Relaxed structures: Pm-3m CuAu3(100) on P-4m2 CdZnTe2(001) [zincblende (100)]

5 cells of CuAu3(100) on 4 of CdZnTe2(001), with [02-1] along [010]; the film is strained by −0.9% and −0.9% in the plane and +1.6% along its normal. The learned potential PET-MAD placed the film on the substrate, for up to three pairs of terminations. DFT then relaxed up to 6 Å on each side of the interface, with the rest of the substrate held and the rest of the film rigid, and the same atoms of each slab alone.

The interface (45 Au, 16 Cd, 15 Cu, 32 Te and 16 Zn atoms), relaxed in r2SCAN+rVV10:
124
Lattice="0 8.861 0 -8.861 0 0 0 0 50.4" pbc="T T F"
Te -2.208 0.237 7.594
Zn -6.643 2.222 7.589
Te -2.206 4.206 7.59
Te -6.639 4.668 7.594
Zn -2.213 6.652 7.589
Te -6.636 8.637 7.59
Cd -8.853 4.429 9.375
Cd -4.42 4.427 9.372
Cd -8.851 8.857 9.372
Cd -4.422 8.859 9.375
Te -8.853 2.212 11.116
Te -4.438 2.214 11.117
Te -4.422 6.643 11.116
Te -0.008 6.645 11.117
Zn -6.646 2.215 12.566
Zn -2.215 2.215 12.566
Zn -6.646 6.646 12.566
Zn -2.215 6.646 12.566
Te -6.646 0 14.029
Te -2.215 0 14.029
Te -6.646 4.431 14.029
Te -2.215 4.431 14.029
Cd -4.431 0 15.756
Cd 0 0 15.756
Cd -4.431 4.431 15.756
Cd 0 4.431 15.756
Te -4.431 2.215 17.484
Te 0 2.215 17.484
Te -4.431 6.646 17.484
Te 0 6.646 17.484
Zn -6.646 2.215 18.947
Zn -2.215 2.215 18.947
Zn -6.646 6.646 18.947
Zn -2.215 6.646 18.947
Te -6.646 0 20.41
Te -2.215 0 20.41
Te -6.646 4.431 20.41
Te -2.215 4.431 20.41
Cd -4.431 0 22.137
Cd 0 0 22.137
Cd -4.431 4.431 22.137
Cd 0 4.431 22.137
Te -4.431 2.215 23.864
Te 0 2.215 23.864
Te -4.431 6.646 23.864
Te 0 6.646 23.864
Zn -6.646 2.215 25.327
Zn -2.215 2.215 25.327
Zn -6.646 6.646 25.327
Zn -2.215 6.646 25.327
Te -2.232 0.009 26.778
Te -6.618 4.438 26.791
Te -2.208 4.421 26.773
Te -6.678 8.854 26.791
Cd -4.457 0.202 28.486
Cd -8.851 4.252 28.475
Cd -4.396 4.615 28.511
Cd -0.044 8.65 28.511
Te -8.577 2.053 30.201
Te -0.198 6.436 30.243
Te -4.171 6.849 30.204
Te -4.646 2.381 30.261
Zn -2.162 2.188 31.183
Zn -6.598 6.611 31.168
Au -2.137 6.61 32.554
Au -3.915 1.089 32.694
Au -0.339 3.217 32.694
Au -5.719 4.724 32.694
Au -7.406 8.504 32.709
Cu -6.546 2.175 32.774
Cu -8.325 5.792 32.83
Cu -4.802 7.393 32.806
Cu -1.254 0.374 32.924
Cu -3.002 3.987 32.927
Au -5.667 0.397 34.796
Au -8.326 1.305 34.786
Au -2.13 2.176 34.782
Au -4.79 3.045 34.774
Au -7.445 3.946 34.788
Au -1.231 4.866 34.756
Au -3.896 5.702 34.76
Au -6.558 6.604 34.795
Au -0.356 7.509 34.766
Au -3.018 8.339 34.764
Cu -1.244 0.408 36.809
Au -3.896 1.292 36.838
Cu -6.557 2.176 36.819
Au -0.357 3.06 36.839
Cu -3.01 3.944 36.808
Au -5.662 4.831 36.839
Cu -8.329 5.717 36.808
Au -2.124 6.602 36.828
Cu -4.782 7.491 36.81
Au -7.448 8.378 36.843
Au -5.67 0.403 38.878
Au -8.327 1.288 38.877
Au -2.126 2.175 38.878
Au -4.783 3.06 38.877
Au -7.442 3.947 38.878
Au -1.238 4.833 38.877
Au -3.898 5.72 38.878
Au -6.555 6.605 38.877
Au -0.353 7.492 38.878
Au -3.011 8.377 38.877
Cu -1.237 0.402 40.929
Au -3.896 1.285 40.891
Cu -6.554 2.175 40.929
Au -0.351 3.057 40.891
Cu -3.009 3.947 40.929
Au -5.668 4.829 40.891
Cu -8.326 5.719 40.929
Au -2.123 6.601 40.891
Cu -4.782 7.491 40.929
Au -7.44 8.374 40.891
Au -5.665 0.396 42.901
Au -8.323 1.282 42.902
Au -2.121 2.168 42.901
Au -4.779 3.055 42.902
Au -7.437 3.941 42.901
Au -1.234 4.827 42.902
Au -3.893 5.713 42.901
Au -6.551 6.599 42.902
Au -0.348 7.485 42.901
Au -3.006 8.371 42.902

The strained slab of Pm-3m CuAu3(100) alone (45 Au and 15 Cu atoms), relaxed in r2SCAN+rVV10:
60
Lattice="0 8.861 0 -8.861 0 0 0 0 24" pbc="T T F"
Au -3.893 1.29 6.914
Au -0.348 3.062 6.914
Au -5.665 4.834 6.914
Au -2.12 6.606 6.914
Au -7.437 8.379 6.914
Cu -1.234 0.404 7.106
Cu -6.551 2.176 7.106
Cu -3.006 3.948 7.106
Cu -8.323 5.721 7.106
Cu -4.779 7.493 7.106
Au -5.665 0.404 8.973
Au -8.324 1.29 8.974
Au -2.121 2.176 8.973
Au -4.779 3.062 8.974
Au -7.438 3.948 8.973
Au -1.235 4.835 8.974
Au -3.893 5.721 8.973
Au -6.552 6.607 8.974
Au -0.349 7.493 8.973
Au -3.007 8.379 8.974
Cu -1.236 0.406 11
Au -3.894 1.292 11.028
Cu -6.552 2.178 11
Au -0.349 3.064 11.028
Cu -3.008 3.95 11
Au -5.666 4.836 11.028
Cu -8.324 5.723 11
Au -2.122 6.608 11.028
Cu -4.78 7.495 11
Au -7.438 8.38 11.028
Au -5.667 0.407 13.062
Au -8.324 1.292 13.061
Au -2.122 2.179 13.062
Au -4.78 3.064 13.061
Au -7.439 3.951 13.062
Au -1.235 4.837 13.061
Au -3.894 5.724 13.062
Au -6.552 6.609 13.061
Au -0.35 7.496 13.062
Au -3.007 8.381 13.061
Cu -1.234 0.406 15.113
Au -3.892 1.289 15.076
Cu -6.551 2.179 15.113
Au -0.348 3.061 15.076
Cu -3.006 3.951 15.113
Au -5.665 4.833 15.076
Cu -8.323 5.723 15.113
Au -2.12 6.605 15.076
Cu -4.778 7.495 15.113
Au -7.437 8.377 15.076
Au -5.662 0.4 17.086
Au -8.32 1.286 17.087
Au -2.118 2.172 17.086
Au -4.775 3.058 17.087
Au -7.434 3.945 17.086
Au -1.231 4.831 17.087
Au -3.89 5.717 17.086
Au -6.548 6.603 17.087
Au -0.345 7.489 17.086
Au -3.003 8.375 17.087

The interface (45 Au, 16 Cd, 15 Cu, 32 Te and 16 Zn atoms), relaxed in r2SCAN+rVV10:
124
Lattice="0 8.861 0 -8.861 0 0 0 0 50.4" pbc="T T F"
Te -2.208 0.237 7.415
Zn -6.643 2.222 7.411
Te -2.206 4.206 7.412
Te -6.639 4.668 7.415
Zn -2.213 6.652 7.411
Te -6.636 8.637 7.412
Cd -8.853 4.429 9.197
Cd -4.42 4.427 9.194
Cd -8.851 8.857 9.194
Cd -4.422 8.859 9.197
Te -8.853 2.212 10.938
Te -4.438 2.214 10.939
Te -4.422 6.643 10.938
Te -0.008 6.645 10.939
Zn -6.646 2.215 12.388
Zn -2.215 2.215 12.388
Zn -6.646 6.646 12.388
Zn -2.215 6.646 12.388
Te -6.646 0 13.851
Te -2.215 0 13.851
Te -6.646 4.431 13.851
Te -2.215 4.431 13.851
Cd -4.431 0 15.578
Cd 0 0 15.578
Cd -4.431 4.431 15.578
Cd 0 4.431 15.578
Te -4.431 2.215 17.306
Te 0 2.215 17.306
Te -4.431 6.646 17.306
Te 0 6.646 17.306
Zn -6.646 2.215 18.769
Zn -2.215 2.215 18.769
Zn -6.646 6.646 18.769
Zn -2.215 6.646 18.769
Te -6.646 0 20.232
Te -2.215 0 20.232
Te -6.646 4.431 20.232
Te -2.215 4.431 20.232
Cd -4.431 0 21.959
Cd 0 0 21.959
Cd -4.431 4.431 21.959
Cd 0 4.431 21.959
Te -4.431 2.215 23.686
Te 0 2.215 23.686
Te -4.431 6.646 23.686
Te 0 6.646 23.686
Zn -6.646 2.215 25.149
Zn -2.215 2.215 25.149
Zn -6.646 6.646 25.149
Zn -2.215 6.646 25.149
Te -2.212 0.005 26.603
Te -6.629 4.433 26.602
Te -2.219 4.424 26.602
Te -6.664 8.857 26.601
Cd -4.442 0.027 28.3
Cd -8.854 4.397 28.301
Cd -4.421 4.44 28.341
Cd -0.008 8.827 28.342
Te -0.211 6.582 30.048
Te -4.218 6.694 30.036
Te -8.64 2.207 30.05
Te -4.639 2.208 30.061
Zn -2.205 2.19 31.024
Zn -6.64 6.622 31.013
Au -1.319 0.379 32.844
Au -3.975 1.292 32.808
Au -6.623 2.184 32.815
Au -0.412 3.072 32.804
Au -8.405 5.728 32.809
Au -2.194 6.614 32.787
Au -4.844 7.499 32.8
Au -3.071 3.991 32.85
Au -5.738 4.814 32.859
Au -7.514 8.419 32.866
Au -5.704 0.406 34.847
Cu -8.381 1.3 34.839
Cu -4.868 3.07 34.84
Au -7.544 3.957 34.847
Cu -1.295 4.834 34.788
Cu -6.624 6.614 34.829
Cu -3.094 8.393 34.786
Au -2.192 2.183 34.865
Au -3.95 5.74 34.863
Au -0.441 7.493 34.864
Au -1.307 0.405 36.901
Au -3.964 1.305 36.904
Au -6.624 2.182 36.892
Au -0.424 3.062 36.905
Au -3.082 3.961 36.9
Au -5.746 4.843 36.891
Au -8.402 5.726 36.9
Au -2.194 6.614 36.906
Au -4.848 7.5 36.902
Au -7.504 8.384 36.892
Au -5.738 0.41 38.938
Au -2.193 2.183 38.938
Au -7.51 3.955 38.938
Au -3.965 5.727 38.938
Au -0.421 7.499 38.938
Cu -8.399 1.298 38.954
Cu -4.855 3.07 38.954
Cu -1.31 4.843 38.954
Cu -6.627 6.615 38.954
Cu -3.082 8.387 38.954
Au -1.305 0.408 40.983
Au -3.964 1.295 40.983
Au -6.622 2.181 40.983
Au -0.419 3.067 40.983
Au -3.077 3.953 40.983
Au -5.736 4.84 40.983
Au -8.394 5.725 40.983
Au -2.192 6.612 40.983
Au -4.85 7.497 40.983
Au -7.508 8.384 40.983
Cu -8.391 1.295 42.853
Cu -4.846 3.067 42.853
Cu -1.302 4.84 42.853
Cu -6.619 6.612 42.853
Cu -3.074 8.384 42.853
Au -5.734 0.406 43.071
Au -2.19 2.178 43.071
Au -7.506 3.95 43.071
Au -3.962 5.723 43.071
Au -0.418 7.495 43.071

The strained slab of Pm-3m CuAu3(100) alone (45 Au and 15 Cu atoms), relaxed in r2SCAN+rVV10:
60
Lattice="0 8.861 0 -8.861 0 0 0 0 24" pbc="T T F"
Au -1.306 0.406 6.894
Au -3.965 1.292 6.894
Au -6.623 2.178 6.894
Au -0.42 3.064 6.894
Au -3.078 3.951 6.894
Au -5.737 4.837 6.894
Au -8.395 5.723 6.894
Au -2.192 6.609 6.894
Au -4.851 7.495 6.894
Au -7.509 8.381 6.894
Cu -8.396 1.294 8.836
Cu -4.851 3.066 8.836
Cu -1.307 4.838 8.836
Cu -6.623 6.61 8.836
Cu -3.079 8.383 8.836
Au -5.737 0.407 8.89
Au -2.193 2.179 8.89
Au -7.51 3.951 8.89
Au -3.965 5.724 8.89
Au -0.421 7.496 8.89
Au -1.308 0.409 10.918
Au -3.966 1.295 10.918
Au -6.625 2.181 10.918
Au -0.422 3.068 10.918
Au -3.08 3.953 10.918
Au -5.739 4.84 10.918
Au -8.397 5.725 10.918
Au -2.194 6.612 10.918
Au -4.852 7.497 10.918
Au -7.511 8.384 10.918
Au -5.738 0.41 12.953
Cu -8.4 1.298 12.969
Au -2.194 2.182 12.953
Cu -4.855 3.07 12.969
Au -7.51 3.955 12.953
Cu -1.311 4.842 12.969
Au -3.966 5.727 12.953
Cu -6.627 6.614 12.969
Au -0.421 7.499 12.953
Cu -3.083 8.387 12.969
Au -1.306 0.408 14.998
Au -3.964 1.295 14.998
Au -6.622 2.18 14.998
Au -0.42 3.067 14.998
Au -3.078 3.953 14.998
Au -5.737 4.839 14.998
Au -8.395 5.725 14.998
Au -2.192 6.611 14.998
Au -4.85 7.497 14.998
Au -7.509 8.384 14.998
Cu -8.391 1.295 16.868
Cu -4.847 3.067 16.868
Cu -1.302 4.839 16.868
Cu -6.619 6.612 16.868
Cu -3.075 8.384 16.868
Au -5.735 0.406 17.087
Au -2.19 2.178 17.087
Au -7.507 3.95 17.087
Au -3.963 5.722 17.087
Au -0.418 7.494 17.087
